Relaxed crystal structures

Sb2AsSe2 (C2/m), relaxed in r2SCAN+rVV10:
{"group": "C2/m", "cell": {"a": 11.145, "b": 4.035, "c": 13.178, "beta": 116.14}, "sites": [["Sb", "4i", 0.049, 0, 0.337], ["Sb", "4i", 0.1893, 0, 0.1018], ["As", "4i", 0.3972, 0, 0.5117], ["Se", "4i", 0.2105, 0, 0.73], ["Se", "4i", 0.4073, 0, 0.0793]]}

BiSb2S2 (C2/m), relaxed in r2SCAN+D4:
{"group": "C2/m", "cell": {"a": 11.405, "b": 4.138, "c": 12.944, "beta": 114.72}, "sites": [["Sb", "4i", 0.0381, 0, 0.3136], ["Bi", "4i", 0.1955, 0, 0.1047], ["Sb", "4i", 0.3862, 0, 0.5174], ["S", "4i", 0.1967, 0, 0.735], ["S", "4i", 0.3982, 0, 0.0658]]}

BiSb2Se2 (C2/m), relaxed in r2SCAN+D4:
{"group": "C2/m", "cell": {"a": 11.563, "b": 4.214, "c": 13.304, "beta": 113.68}, "sites": [["Sb", "4i", 0.0346, 0, 0.3167], ["Bi", "4i", 0.1912, 0, 0.1053], ["Sb", "4i", 0.3899, 0, 0.5218], ["Se", "4i", 0.207, 0, 0.7281], ["Se", "4i", 0.4048, 0, 0.0701]]}

Sb2TeSe2 (R-3m), relaxed in r2SCAN+D4:
{"group": "R-3m", "cell": {"a": 4.118, "c": 59.865}, "sites": [["Te", "6c", 0, 0, 0.3605], ["Sb", "6c", 0, 0, 0.0568], ["Se", "6c", 0, 0, 0.7539], ["Sb", "6c", 0, 0, 0.4514], ["Se", "6c", 0, 0, 0.1428]]}

Sb2AsSe2 (C2/m), relaxed in r2SCAN+rVV10:
{"group": "C2/m", "cell": {"a": 11.304, "b": 4.012, "c": 12.891, "beta": 112.33}, "sites": [["As", "4i", 0.0206, 0, 0.3134], ["Sb", "4i", 0.1884, 0, 0.1058], ["Sb", "4i", 0.395, 0, 0.5354], ["Se", "4i", 0.2059, 0, 0.7246], ["Se", "4i", 0.399, 0, 0.0703]]}

BiSb2I2 (C2/m), relaxed in r2SCAN+rVV10:
{"group": "C2/m", "cell": {"a": 14.558, "b": 4.261, "c": 13.641, "beta": 114.69}, "sites": [["Sb", "4i", 0.0291, 0, 0.1145], ["Sb", "4i", 0.3888, 0, 0.0958], ["Bi", "4i", 0.4297, 0, 0.3289], ["I", "4i", 0.102, 0, 0.4123], ["I", "4i", 0.7599, 0, 0.2527]]}

BiSb2Br2 (C2/m), relaxed in r2SCAN+rVV10:
{"group": "C2/m", "cell": {"a": 13.235, "b": 4.17, "c": 13.292, "beta": 110.56}, "sites": [["Sb", "4i", 0.0367, 0, 0.1155], ["Sb", "4i", 0.3852, 0, 0.1082], ["Bi", "4i", 0.4266, 0, 0.3426], ["Br", "4i", 0.0921, 0, 0.4039], ["Br", "4i", 0.765, 0, 0.2831]]}

Sb2AsBr2 (C2/m), relaxed in r2SCAN+rVV10:
{"group": "C2/m", "cell": {"a": 13.382, "b": 3.966, "c": 12.86, "beta": 109.68}, "sites": [["Sb", "4i", 0.048, 0, 0.1183], ["As", "4i", 0.4141, 0, 0.1236], ["Sb", "4i", 0.4425, 0, 0.3398], ["Br", "4i", 0.1052, 0, 0.4051], ["Br", "4i", 0.784, 0, 0.2726]]}

Sb2Te2Se (R3m), relaxed in r2SCAN+D4:
{"group": "R3m", "cell": {"a": 4.203, "c": 61.072}, "sites": [["Te", "3a", 0, 0, 0], ["Sb", "3a", 0, 0, 0.6995], ["Te", "3a", 0, 0, 0.3945], ["Te", "3a", 0, 0, 0.1126], ["Sb", "3a", 0, 0, 0.8077], ["Se", "3a", 0, 0, 0.5039], ["Sb", "3a", 0, 0, 0.1998], ["Se", "3a", 0, 0, 0.8903], ["Te", "3a", 0, 0, 0.6052], ["Sb", "3a", 0, 0, 0.3001]]}
